Relaxed structures from a DFT study of interstitial O in a stack of amorphous Al2O3 between TiN(001) electrodes

They can include metastable forms and reference structures, such as a clean host or a free molecule. Learned potentials proposed many of the starting structures, and made any amorphous part.

A periodic cell (Al68N65O103Ti65), relaxed in r2SCAN:
301
Lattice="10.79 0 0 0 10.79 0 0.0712 -0.8978 25.9764" pbc="T T T"
N 6.681 0.209 0.039
N 8.297 2.699 0.029
Ti 10.276 3.081 0.026
Ti 5.498 6.48 0.043
Ti 9.517 7.305 0.045
N 0.841 7.68 0.027
N 9.13 9.331 0.036
Ti 8.703 0.596 0.062
Ti 2.075 1.415 0.091
N 7.481 6.893 0.063
Ti 2.895 8.138 0.091
Ti 7.129 8.964 0.118
Ti 0.358 9.682 0.114
Ti 4.644 10.617 0.086
N 3.749 3.959 2.039
Ti 3.333 6.027 2.01
Ti 6.659 0.232 2.14
N 8.735 0.633 2.134
Ti 0.014 1.058 2.113
N 2.087 1.467 2.103
Ti 4.159 1.89 2.053
N 6.238 2.301 2.066
Ti 8.311 2.713 2.131
N 10.387 3.125 2.083
Ti 1.673 3.548 2.059
Ti 5.825 4.379 2.095
N 7.894 4.784 2.091
Ti 9.965 5.19 2.097
N 1.259 5.611 2.069
N 5.411 6.451 2.095
Ti 7.478 6.854 2.139
N 9.56 7.268 2.132
Ti 0.858 7.669 2.13
N 2.921 8.102 2.116
Ti 4.999 8.527 2.089
N 7.07 8.938 2.117
N 0.436 9.754 2.143
Ti 2.506 10.173 2.089
N 4.582 10.603 2.105
Ti 9.151 9.335 2.168
N 6.662 0.225 4.229
Ti 8.745 0.642 4.235
N 0.019 1.055 4.209
Ti 2.093 1.472 4.189
N 4.172 1.89 4.188
Ti 6.247 2.302 4.205
N 8.325 2.716 4.197
Ti 10.399 3.14 4.199
N 1.682 3.55 4.201
Ti 3.755 3.966 4.187
N 5.831 4.379 4.179
Ti 7.904 4.793 4.216
N 9.985 5.205 4.201
Ti 1.282 5.625 4.218
N 3.339 6.034 4.204
Ti 5.397 6.45 4.195
N 7.494 6.866 4.234
Ti 2.928 8.098 4.203
N 4.999 8.524 4.193
Ti 7.074 8.937 4.242
Ti 0.443 9.756 4.231
N 2.509 10.181 4.199
Ti 4.572 10.605 4.195
Ti 9.572 7.269 4.251
N 0.851 7.685 4.251
N 9.149 9.352 4.265
N 4.579 -0.188 6.297
Ti 6.663 0.209 6.317
N 8.743 0.645 6.34
Ti 0.031 1.063 6.306
N 2.099 1.471 6.299
Ti 4.163 1.9 6.312
N 6.254 2.303 6.277
Ti 8.335 2.714 6.279
N 10.412 3.148 6.31
Ti 1.704 3.57 6.337
N 3.764 3.964 6.272
Ti 5.82 4.383 6.258
N 7.923 4.801 6.31
Ti 10.03 5.232 6.301
N 5.419 6.454 6.304
Ti 7.499 6.89 6.346
Ti 4.991 8.518 6.303
N 7.072 8.942 6.327
N 0.437 9.766 6.337
Ti 2.506 10.182 6.31
N 1.286 5.628 6.377
Ti 3.345 6.019 6.393
N 9.578 7.285 6.368
Ti 0.861 7.683 6.378
N 2.928 8.104 6.351
Ti 9.151 9.359 6.358
Ti 4.51 -0.235 8.331
Ti 2.03 1.398 8.339
Ti 6.351 2.364 8.289
Ti 3.872 3.92 8.311
N 5.897 4.378 8.323
Ti 7.935 4.754 8.343
Ti 5.473 6.477 8.347
Ti 8.823 0.718 8.385
N 10.807 1.065 8.435
N 8.334 2.729 8.421
Ti 10.295 3.177 8.382
N 9.991 5.25 8.377
Ti 9.572 7.236 8.405
N 4.999 8.533 8.424
Ti 6.989 8.941 8.36
Ti 0.474 9.772 8.374
N 2.492 10.202 8.43
N 6.651 0.239 8.463
N 4.179 1.87 8.476
Ti 1.248 5.674 8.471
Ti 2.972 8.177 8.465
N 9.139 9.365 8.532
N 1.712 3.565 8.571
N 7.508 6.874 8.598
N 0.836 7.704 8.627
N 3.418 6.003 8.664
O 10.448 3.449 10.322
O 4.154 3.817 10.291
Al 6.633 0.25 10.391
Al 4.341 1.97 10.426
O 6.217 2.174 10.426
Al 1.388 3.245 10.433
O 4.691 -0.004 10.452
O 8.552 0.398 10.519
O 2.03 1.549 10.485
Al 3.974 5.58 10.467
O 5.602 6.365 10.545
O 2.781 8.342 10.541
O 7.103 9.146 10.467
Al 9.075 9.371 10.531
O 7.961 4.886 10.608
Al 7.49 6.686 10.575
O 0.227 9.596 10.57
O 9.244 7.502 10.723
O 1.284 6.025 10.795
Al 1.045 7.839 10.79
Al 1.079 0.228 11.308
Al 6.878 3.614 11.338
Al 3.752 9.522 11.404
Al 9.49 4.199 11.648
O 2.296 3.811 11.822
O 8.298 2.818 12.055
O 3.652 6.07 12.145
O 6.753 0.186 12.244
O 10.545 0.993 12.178
Al 8.682 1.061 12.212
O 4.364 1.883 12.235
O 2.421 -0.421 12.268
O 7.145 7.206 12.325
Al 6.834 9.032 12.285
Al 1.963 5.478 12.369
O 5.029 8.777 12.429
Al 5.429 6.482 12.517
O 8.701 9.23 12.525
O 5.994 4.593 12.576
O 0.519 7.825 12.642
O 0.036 3.658 12.696
O 9.528 5.637 12.849
Al 9.421 7.426 12.754
Al 3.061 2.758 12.949
Al 5.538 0.981 13.267
Al 0.175 2.124 13.456
O 1.887 1.717 13.741
O 8.819 0.621 13.986
O 1.509 5.167 14.024
Al 2.597 -0.105 14.112
O 4.432 -0.028 14.141
Al 5.698 3.727 14.084
O 6.361 2.175 14.166
O 3.895 3.64 14.236
Al 10.514 4.651 14.218
Al 1.23 8.335 14.215
O 5.157 7.044 14.256
O 2.916 8.798 14.285
Al 4.719 8.867 14.361
Al 8.534 9.68 14.378
O 6.726 9.462 14.549
O 9.276 8.049 14.627
O 9.901 2.852 14.695
O 0.775 10.054 14.674
Al 2.643 4.14 15.413
O 6.272 4.782 15.393
Al 8.927 1.598 15.508
O 9.455 5.446 15.519
Al 4.974 6.015 15.625
O 0.875 7.267 15.562
O 2.608 0.574 15.937
O 3.258 5.701 15.937
O 1.039 3.919 16.053
Al 9.944 7.136 16.09
O 8.278 -0.077 16.25
Al 0.929 0.064 16.211
Al 7.986 4.693 16.173
O 4.847 9.104 16.286
Al 6.388 10.104 16.286
O 7.99 2.874 16.473
O 10.483 1.294 16.583
O 5.749 1.016 16.695
Al 3.974 1.352 16.753
O 3.53 3.086 16.87
Al 1.819 6.264 16.874
Al 0.339 2.852 17.2
O 5.219 6.59 17.25
O 9.853 8.634 17.256
Al 6.699 2.265 17.537
Al 4.19 8.035 17.539
O 7.776 5.683 17.562
O 0.163 6.556 17.712
O 2.45 7.799 17.651
Al 8.75 9.89 17.807
O 1.132 10.155 17.828
O 7.024 9.408 17.876
Al 0.737 8.383 18.074
O 5.936 3.692 18.231
Al 6.215 5.478 18.217
O 10.071 3.767 18.328
O 1.947 5.026 18.264
O 3.802 0.729 18.398
O 1.531 2.237 18.393
Al 2.844 3.53 18.532
Al 2.06 0.582 18.683
O 7.843 1.479 18.781
Al 0.18 5.272 18.98
O 4.756 8.159 19.212
Al 8.913 2.836 19.3
Al 6.311 8.928 19.398
O 9.267 9.952 19.549
O 5.5 5.562 19.84
O 0.477 8.324 19.849
O 9.648 6.167 20.009
O 5.666 1.93 20.1
O 3.692 3.395 20.103
Al 5.629 3.717 20.145
O 5.753 -0.453 20.242
Al 4.293 0.725 20.204
O 7.806 3.864 20.175
O 7.536 8.001 20.21
Al 9.435 8.013 20.227
O 2.442 0.269 20.295
Al 6.954 0.838 20.273
O 10.034 1.958 20.385
O 0.941 4.497 20.503
Al 4.57 6.906 20.496
O 2.824 6.812 20.619
Al 9.656 0.27 20.926
Al 8.701 5.102 21.07
Al 1.714 8.129 21.098
Al 0.248 3.094 21.379
Al 1.855 5.579 21.549
O 7.993 0.392 21.609
O 5.373 7.565 21.903
O 0.169 0.05 22.034
Al 2.018 0.405 21.992
O 3.956 1.117 21.994
Al 3.737 3.1 22.027
O 5.531 3.717 21.983
Al 7.307 7.674 21.994
O 9.199 8.156 22.002
O 1.709 2.366 22.076
O 9.785 4.122 22.091
O 7.516 5.894 22.082
O 2.402 9.346 22.097
O 0.895 6.934 22.158
O 3.148 4.832 22.43
Al 6.605 4.662 23.056
Al 10.411 7.612 23.188
Al 7.415 -0.216 23.29
O 6.859 8.805 23.363
Al 5.078 8.139 23.623
Al 4.42 0.88 23.784
O 6.21 0.96 23.825
Al 10.73 0.11 23.887
O 1.989 0.356 23.872
O 3.556 2.658 23.858
O 0.97 4.366 23.906
Al 9.855 4.463 23.876
Al 3.674 5.611 23.908
O 5.445 5.672 23.931
O 3.304 7.39 23.861
Al 2.473 9.185 23.899
O 4.304 9.769 23.907
O 8.977 -0.246 24.029
O 10.677 1.982 23.991
Al 1.608 2.645 23.958
O 7.996 4.031 23.972
O 9.707 6.267 24.015
O 0.533 8.946 23.989
N 3.384 5.152 25.72
N 4.239 0.961 25.831
N 5.143 7.697 25.795
N 0.077 0.114 25.945
Ti 6.378 1.393 25.948
N 1.743 2.604 25.915
N 5.889 3.475 25.919
Ti 7.893 3.865 25.943
N 9.992 4.274 25.891
N 2.549 9.255 25.898
Ti 3.898 3.046 25.951
Ti 1.269 4.772 25.95

A periodic cell (Al68N65O103Ti65), relaxed in r2SCAN:
301
Lattice="10.79 0 0 0 10.79 0 0.0712 -0.8978 25.9764" pbc="T T T"
N 6.676 0.227 0.042
N 8.291 2.72 0.033
Ti 10.275 3.104 0.033
Ti 5.496 6.499 0.038
Ti 9.51 7.323 0.038
N 0.835 7.698 0.026
N 9.123 9.352 0.038
Ti 8.695 0.62 0.059
Ti 2.071 1.423 0.085
N 7.477 6.914 0.062
Ti 2.895 8.158 0.079
Ti 7.123 8.986 0.117
Ti 0.353 9.7 0.102
Ti 4.636 10.628 0.081
N 3.741 3.988 2.041
Ti 3.322 6.058 2.015
Ti 6.653 0.264 2.141
N 8.726 0.664 2.137
Ti 10.794 1.086 2.114
N 2.078 1.497 2.1
Ti 4.151 1.917 2.06
N 6.229 2.329 2.073
Ti 8.303 2.742 2.137
N 10.376 3.155 2.091
Ti 1.662 3.576 2.059
Ti 5.816 4.408 2.099
N 7.886 4.813 2.1
Ti 9.955 5.221 2.098
N 1.248 5.639 2.067
N 5.403 6.478 2.094
Ti 7.471 6.883 2.141
N 9.55 7.298 2.132
Ti 0.848 7.698 2.126
N 2.911 8.131 2.108
Ti 4.99 8.553 2.085
N 7.062 8.968 2.117
N 0.426 9.784 2.136
Ti 2.495 10.2 2.077
N 4.573 10.632 2.099
Ti 9.142 9.367 2.169
Ti 4.559 -0.138 4.187
N 6.65 0.27 4.232
Ti 8.731 0.688 4.245
N 10.794 1.101 4.215
Ti 2.079 1.514 4.191
N 4.158 1.935 4.193
Ti 6.235 2.347 4.22
N 8.311 2.759 4.219
Ti 10.383 3.182 4.196
N 1.667 3.592 4.203
Ti 3.74 4.006 4.177
N 5.815 4.418 4.196
Ti 7.887 4.831 4.234
N 9.967 5.244 4.212
Ti 1.262 5.664 4.228
N 3.325 6.073 4.195
Ti 5.389 6.485 4.197
N 7.479 6.905 4.238
N 0.833 7.729 4.245
Ti 2.914 8.146 4.202
N 4.988 8.565 4.184
Ti 7.062 8.98 4.245
Ti 0.426 9.803 4.228
N 2.494 10.228 4.189
Ti 9.554 7.309 4.255
N 9.135 9.396 4.266
N 4.564 -0.127 6.287
Ti 6.648 0.272 6.325
Ti 10.795 1.129 6.319
N 2.079 1.533 6.298
Ti 4.15 1.964 6.314
N 6.236 2.36 6.295
Ti 8.32 2.776 6.316
Ti 1.671 3.624 6.342
N 3.74 4.019 6.315
Ti 5.798 4.43 6.285
N 7.9 4.85 6.336
Ti 9.997 5.268 6.324
N 5.402 6.505 6.309
N 2.908 8.166 6.293
Ti 4.986 8.573 6.288
N 7.059 8.995 6.33
N 0.415 9.827 6.33
Ti 2.486 10.247 6.303
N 8.725 0.705 6.354
N 10.391 3.201 6.363
N 1.259 5.684 6.354
Ti 3.331 6.075 6.367
Ti 7.481 6.933 6.353
N 9.553 7.336 6.37
Ti 0.827 7.74 6.364
Ti 9.131 9.418 6.362
Ti 4.495 -0.163 8.312
Ti 2.013 1.462 8.334
Ti 6.292 2.427 8.317
Ti 2.941 8.277 8.322
Ti 8.808 0.793 8.401
Ti 3.826 4.026 8.404
N 5.831 4.433 8.401
Ti 7.916 4.807 8.399
N 9.976 5.3 8.422
Ti 1.228 5.725 8.402
Ti 5.444 6.496 8.359
Ti 9.555 7.298 8.407
N 4.976 8.601 8.387
Ti 6.956 9.008 8.36
Ti 0.459 9.854 8.368
N 2.478 10.267 8.439
N 6.631 0.302 8.478
N 10.793 1.135 8.462
N 4.158 1.929 8.452
N 8.322 2.79 8.483
Ti 10.318 3.257 8.494
N 1.659 3.632 8.503
N 9.119 9.432 8.524
N 3.375 6.127 8.588
N 7.48 6.946 8.577
N 0.823 7.772 8.657
O 3.592 3.715 10.338
O 4.676 0.043 10.444
Al 6.609 0.309 10.406
Al 4.196 1.96 10.45
O 6.103 2.263 10.434
O 8.535 0.463 10.514
O 2.114 1.611 10.499
Al 1.711 3.427 10.462
O 10.693 3.584 10.54
O 7.846 4.987 10.538
Al 3.585 6.5 10.459
O 5.478 6.575 10.527
Al 7.444 6.788 10.525
O 2.915 8.255 10.518
O 7.096 9.195 10.489
Al 9.06 9.45 10.509
O 0.249 9.701 10.505
O 1.615 6.124 10.746
O 9.242 7.582 10.682
Al 1.005 7.943 10.728
Al 1.101 0.317 11.299
Al 6.891 3.671 11.263
Al 3.775 9.569 11.383
Al 9.627 4.051 11.875
O 8.287 2.841 11.983
O 10.561 1.067 12.145
Al 8.705 1.099 12.214
O 1.969 3.846 12.229
O 3.716 6.14 12.207
O 2.404 10.313 12.206
O 6.766 0.265 12.254
O 4.309 1.893 12.267
O 7.197 7.226 12.299
Al 2.089 5.583 12.401
O 5.018 8.822 12.393
Al 6.826 9.079 12.358
O 5.992 4.588 12.535
Al 5.492 6.422 12.465
O 0.433 8 12.498
O 8.717 9.332 12.518
Al 9.419 7.464 12.645
O 9.667 5.654 12.725
Al 2.98 2.693 13.032
Al 5.483 0.967 13.278
O 10.382 3.418 13.472
O 1.891 1.543 13.717
Al 0.112 1.755 13.771
O 1.297 6.009 13.849
Al 5.706 3.693 14.024
Al 2.521 -0.213 14.141
O 9.071 0.81 14.052
O 4.387 -0.068 14.162
O 6.334 2.144 14.167
Al 10.672 4.995 14.196
O 5.229 7.022 14.202
Al 1.218 8.11 14.164
O 2.887 8.708 14.236
O 3.898 3.585 14.269
Al 4.697 8.822 14.287
O 6.705 9.385 14.342
Al 8.566 9.65 14.351
O 9.286 7.986 14.581
O 0.734 10.011 14.68
O 6.334 4.729 15.336
O 9.494 5.407 15.488
O 10.823 1.872 15.628
Al 5.096 6.025 15.584
Al 2.971 3.969 15.697
Al 9.047 1.259 15.836
O 1.201 4.17 15.771
O 0.851 7.438 15.777
O 3.376 5.644 15.897
O 8.163 -0.362 15.998
O 2.558 0.505 15.967
Al 8.032 4.598 16.12
Al 9.887 7.129 16.147
O 4.88 9.005 16.242
Al 6.407 9.986 16.245
Al 0.778 0.065 16.259
O 8.1 2.747 16.393
O 5.787 0.923 16.651
Al 4.006 1.13 16.73
Al 1.834 6.126 16.805
O 3.64 2.914 16.95
Al 0.514 3.021 16.988
O 9.982 0.471 17.231
O 5.34 6.548 17.221
O 9.756 8.446 17.399
Al 6.718 2.203 17.473
O 7.854 5.585 17.51
Al 4.233 7.935 17.528
O 0.212 6.394 17.702
O 2.539 7.56 17.693
O 1.28 9.945 17.75
Al 8.894 9.941 17.806
O 7.082 9.486 17.897
Al 0.793 8.224 17.972
O 1.928 4.748 18.121
O 1.527 2.089 18.181
O 5.993 3.642 18.175
O 10.127 3.688 18.189
Al 6.3 5.422 18.204
O 3.837 0.586 18.396
Al 2.073 0.433 18.609
Al 2.844 3.332 18.588
O 7.83 1.443 18.739
Al 0.159 5.181 18.971
Al 8.976 2.759 19.204
O 4.814 8.116 19.186
Al 6.357 8.92 19.376
O 9.279 9.875 19.625
O 5.53 5.499 19.805
O 0.522 8.23 19.78
O 9.656 6.103 19.976
O 5.664 1.887 20.071
O 3.697 3.324 20.118
Al 5.667 3.665 20.125
O 7.872 3.808 20.103
Al 4.297 0.675 20.209
Al 6.963 0.802 20.24
O 7.54 7.929 20.174
Al 9.457 7.997 20.15
O 5.765 -0.498 20.275
O 2.407 0.343 20.269
O 10.064 1.934 20.354
O 0.966 4.445 20.467
Al 4.614 6.865 20.467
O 2.863 6.762 20.596
Al 9.664 0.244 20.922
Al 8.709 5.055 21.04
Al 1.735 8.088 21.047
Al 0.243 3.059 21.383
Al 1.874 5.546 21.524
O 7.999 0.417 21.601
O 5.39 7.523 21.891
O 0.167 0.063 22.046
Al 2.008 0.405 21.977
O 3.955 1.094 21.992
Al 3.755 3.072 22.034
O 5.555 3.687 21.962
Al 7.338 7.647 21.962
O 9.219 8.109 21.955
O 2.393 9.336 22.049
O 1.714 2.366 22.088
O 9.801 4.109 22.089
O 7.524 5.853 22.052
O 0.924 6.904 22.136
O 3.16 4.806 22.424
Al 6.611 4.647 23.047
Al 10.429 7.596 23.148
Al 7.416 -0.206 23.265
O 6.868 8.808 23.322
Al 5.087 8.15 23.586
Al 4.418 0.873 23.784
O 6.208 0.96 23.827
O 3.313 7.394 23.843
Al 10.726 0.123 23.886
O 1.992 0.34 23.862
O 3.565 2.649 23.859
O 0.975 4.381 23.912
Al 9.857 4.47 23.872
Al 3.676 5.613 23.896
O 5.447 5.646 23.927
Al 2.466 9.184 23.867
O 4.302 9.769 23.891
O 8.97 -0.232 24.027
O 10.68 1.996 23.994
Al 1.61 2.661 23.96
O 8.002 4.034 23.975
O 9.713 6.275 24.009
O 0.533 8.935 23.974
N 3.38 5.167 25.716
N 4.235 0.971 25.834
N 5.141 7.709 25.79
N 0.072 0.13 25.941
Ti 6.375 1.412 25.947
N 1.742 2.62 25.915
N 5.886 3.491 25.926
Ti 7.89 3.882 25.947
N 9.989 4.294 25.894
Ti 1.264 4.797 25.945
N 2.545 9.268 25.886
Ti 3.894 3.058 25.957

A periodic cell (Al68N65O103Ti65), relaxed in r2SCAN:
301
Lattice="10.79 0 0 0 10.79 0 0.0712 -0.8978 25.9764" pbc="T T T"
N 6.68 0.213 0.047
N 8.298 2.703 0.038
Ti 10.279 3.085 0.037
N 0.841 7.686 0.039
N 9.13 9.334 0.043
Ti 8.703 0.601 0.07
Ti 2.076 1.42 0.105
Ti 5.496 6.484 0.057
N 7.482 6.895 0.074
Ti 9.518 7.309 0.055
Ti 2.893 8.144 0.103
Ti 7.128 8.967 0.131
Ti 0.358 9.686 0.123
Ti 4.645 10.622 0.097
Ti 3.332 6.027 2.021
Ti 6.658 0.234 2.15
N 8.735 0.634 2.144
Ti 0.015 1.063 2.126
N 2.087 1.47 2.12
Ti 4.156 1.893 2.068
N 6.238 2.302 2.077
Ti 8.313 2.712 2.141
N 10.388 3.126 2.099
Ti 1.673 3.549 2.07
N 3.748 3.961 2.061
Ti 5.824 4.38 2.107
N 7.894 4.785 2.099
Ti 9.966 5.188 2.109
N 1.259 5.612 2.083
N 5.41 6.452 2.107
N 9.56 7.269 2.141
Ti 0.858 7.67 2.145
N 2.919 8.103 2.129
Ti 4.996 8.528 2.102
N 7.069 8.94 2.129
Ti 2.504 10.177 2.102
N 4.58 10.605 2.118
Ti 7.478 6.857 2.152
Ti 9.151 9.339 2.176
N 0.435 9.758 2.154
N 6.66 0.223 4.238
Ti 8.746 0.641 4.247
N 0.019 1.055 4.227
Ti 2.09 1.48 4.206
N 4.169 1.889 4.212
Ti 6.246 2.294 4.218
N 8.325 2.714 4.209
Ti 10.399 3.137 4.218
N 1.682 3.549 4.227
Ti 3.752 3.966 4.212
N 5.831 4.377 4.188
Ti 7.905 4.79 4.223
N 9.986 5.204 4.217
Ti 1.286 5.618 4.229
N 3.337 6.031 4.227
Ti 5.389 6.449 4.201
N 7.491 6.863 4.244
Ti 2.925 8.092 4.217
N 4.995 8.522 4.206
Ti 0.444 9.758 4.247
N 2.507 10.182 4.217
Ti 4.566 10.604 4.214
Ti 9.573 7.268 4.263
N 0.85 7.682 4.264
Ti 7.072 8.937 4.252
N 9.148 9.349 4.274
N 4.574 -0.195 6.314
Ti 6.658 0.2 6.327
Ti 0.035 1.066 6.329
N 2.095 1.473 6.337
Ti 4.154 1.889 6.342
N 6.253 2.293 6.29
Ti 8.335 2.712 6.294
N 10.411 3.147 6.339
N 3.766 3.959 6.318
Ti 5.821 4.377 6.26
N 7.925 4.796 6.311
Ti 10.034 5.229 6.319
N 5.412 6.45 6.328
Ti 7.494 6.881 6.349
Ti 4.981 8.513 6.315
N 7.067 8.934 6.332
N 0.434 9.764 6.348
Ti 2.5 10.185 6.332
N 8.743 0.639 6.353
Ti 1.703 3.567 6.392
N 1.287 5.622 6.409
Ti 3.34 6.012 6.435
N 9.575 7.279 6.376
Ti 0.859 7.676 6.386
N 2.92 8.102 6.368
Ti 9.15 9.351 6.368
Ti 4.496 -0.26 8.348
Ti 6.37 2.309 8.3
Ti 3.944 3.931 8.343
N 5.923 4.38 8.272
Ti 7.911 4.757 8.341
Ti 8.818 0.704 8.399
Ti 2.006 1.442 8.4
N 8.331 2.725 8.433
Ti 10.291 3.182 8.419
N 9.979 5.248 8.393
Ti 5.429 6.492 8.398
Ti 9.572 7.229 8.406
N 4.988 8.523 8.436
Ti 6.993 8.928 8.354
Ti 0.469 9.772 8.376
N 2.482 10.204 8.442
N 6.65 0.197 8.46
N 10.799 1.063 8.468
N 4.175 1.873 8.53
Ti 1.263 5.655 8.534
Ti 2.965 8.136 8.496
N 9.133 9.349 8.546
N 1.676 3.558 8.643
N 7.495 6.877 8.588
N 0.828 7.706 8.604
N 3.432 5.936 8.77
Al 6.64 0.169 10.403
Al 4.433 1.905 10.439
O 6.285 1.985 10.422
O 10.348 3.501 10.405
O 4.827 3.812 10.408
O 4.69 -0.073 10.472
O 8.54 0.364 10.527
O 1.998 1.57 10.523
O 2.741 8.345 10.527
O 7.116 9.072 10.506
Al 1.299 3.286 10.599
O 7.823 4.932 10.572
Al 4.024 5.402 10.644
O 5.586 6.439 10.58
Al 7.428 6.774 10.568
Al 9.08 9.356 10.569
O 0.215 9.574 10.566
O 9.245 7.469 10.747
O 1.15 6.079 10.761
Al 1.002 7.863 10.773
Al 6.571 3.675 11.207
Al 1.089 0.196 11.286
O 2.717 4.179 11.355
Al 3.754 9.458 11.418
Al 9.22 4.237 11.526
O 8.163 2.865 12.001
O 10.514 0.914 12.155
Al 8.645 1.127 12.179
O 4.238 1.899 12.214
O 3.646 6.266 12.191
O 6.721 0.158 12.265
Al 1.975 5.613 12.278
O 2.411 10.308 12.267
O 1.007 3.201 12.408
O 7.226 7.202 12.387
O 5.057 8.71 12.446
Al 6.871 9.047 12.377
Al 5.423 6.601 12.547
O 8.745 9.23 12.532
O 5.963 4.705 12.618
Al 9.4 7.346 12.735
O 0.509 7.78 12.654
Al 2.823 2.847 12.779
O 9.669 5.43 12.812
Al 5.462 1.011 13.213
Al 0.328 1.977 13.394
O 8.798 0.66 13.95
O 1.987 1.564 13.86
O 1.475 5.146 13.889
Al 5.579 3.753 14.03
Al 2.637 -0.138 14.115
O 4.46 -0.079 14.119
O 6.254 2.206 14.132
O 3.77 3.674 14.1
Al 1.207 8.321 14.22
O 9.951 2.923 14.326
Al 10.575 4.665 14.332
O 5.185 7.079 14.316
O 2.902 8.779 14.319
Al 4.712 8.857 14.386
Al 8.609 9.693 14.362
O 6.795 9.449 14.538
O 9.281 8.01 14.61
O 0.722 10.016 14.704
Al 2.604 4.139 15.339
Al 8.989 1.683 15.388
O 6.181 4.751 15.397
O 9.413 5.453 15.502
O 0.853 7.205 15.536
Al 4.923 6.009 15.625
O 0.941 3.985 15.94
O 3.202 5.697 15.885
O 2.658 0.464 16.006
Al 7.909 4.734 16.11
Al 9.925 7.136 16.094
O 8.353 -0.044 16.232
Al 0.941 0.101 16.187
Al 6.433 10.114 16.248
O 4.88 9.117 16.289
O 10.551 1.438 16.407
O 8.036 2.912 16.358
O 5.78 1.024 16.664
Al 3.999 1.35 16.728
O 3.484 3.082 16.794
Al 1.809 6.281 16.867
Al 0.374 2.928 17.198
O 5.141 6.565 17.257
O 9.844 8.622 17.251
Al 6.753 2.283 17.458
O 7.732 5.719 17.508
Al 4.186 8.059 17.531
O 2.435 7.835 17.627
O 0.167 6.568 17.723
O 1.05 -0.577 17.832
Al 8.767 9.904 17.79
O 7.046 9.426 17.85
Al 0.722 8.414 18.075
O 5.959 3.68 18.196
O 1.922 4.984 18.206
Al 6.188 5.476 18.194
O 10.069 3.79 18.323
O 3.823 0.802 18.401
O 1.536 2.252 18.363
Al 2.873 3.52 18.506
Al 2.075 0.596 18.659
O 7.861 1.52 18.742
Al 0.176 5.29 18.991
O 4.766 8.168 19.2
Al 8.921 2.862 19.309
Al 6.322 8.942 19.371
O 9.266 9.977 19.538
O 5.501 5.563 19.825
O 0.475 8.341 19.848
O 9.642 6.179 20.008
O 5.694 1.948 20.129
O 3.708 3.401 20.082
Al 5.66 3.725 20.15
O 5.763 -0.435 20.203
Al 4.309 0.757 20.203
Al 6.974 0.847 20.242
O 7.805 3.89 20.172
O 7.537 8.018 20.203
Al 9.432 8.027 20.229
O 2.451 0.277 20.276
O 10.041 1.98 20.384
O 0.949 4.517 20.499
Al 4.575 6.913 20.488
O 2.824 6.822 20.605
Al 9.665 0.286 20.924
Al 8.7 5.121 21.081
Al 1.715 8.142 21.098
Al 0.256 3.113 21.389
O 7.999 0.407 21.596
Al 1.86 5.594 21.557
O 5.37 7.571 21.899
O 0.176 0.061 22.029
Al 2.027 0.415 21.983
O 3.958 1.127 21.991
Al 3.746 3.112 22.032
O 5.534 3.74 21.985
Al 7.301 7.692 21.99
O 9.199 8.165 22.002
O 1.718 2.378 22.071
O 9.788 4.139 22.092
O 7.513 5.911 22.087
O 2.407 9.358 22.095
O 0.895 6.948 22.155
O 3.155 4.844 22.429
Al 6.607 4.677 23.069
Al 10.411 7.622 23.193
Al 7.417 -0.198 23.285
O 6.854 8.825 23.35
Al 5.076 8.146 23.626
Al 4.419 0.888 23.791
O 6.21 0.969 23.828
Al 10.733 0.119 23.889
O 1.994 0.366 23.87
O 3.561 2.666 23.861
O 0.975 4.372 23.904
Al 9.859 4.471 23.886
Al 3.675 5.618 23.918
O 5.445 5.684 23.94
O 3.302 7.397 23.862
Al 2.473 9.196 23.903
O 4.303 9.777 23.911
O 8.978 -0.237 24.027
O 10.681 1.989 23.992
Al 1.613 2.649 23.964
O 7.999 4.042 23.976
O 9.712 6.275 24.02
O 0.535 8.956 23.991
N 3.384 5.157 25.729
N 4.239 0.966 25.841
N 5.143 7.703 25.802
N 1.744 2.609 25.922
N 5.889 3.478 25.929
N 9.994 4.279 25.897
N 2.549 9.261 25.905
N 0.079 0.119 25.951
Ti 6.378 1.396 25.96
Ti 3.897 3.049 25.967
Ti 7.894 3.867 25.954
Ti 1.272 4.773 25.966
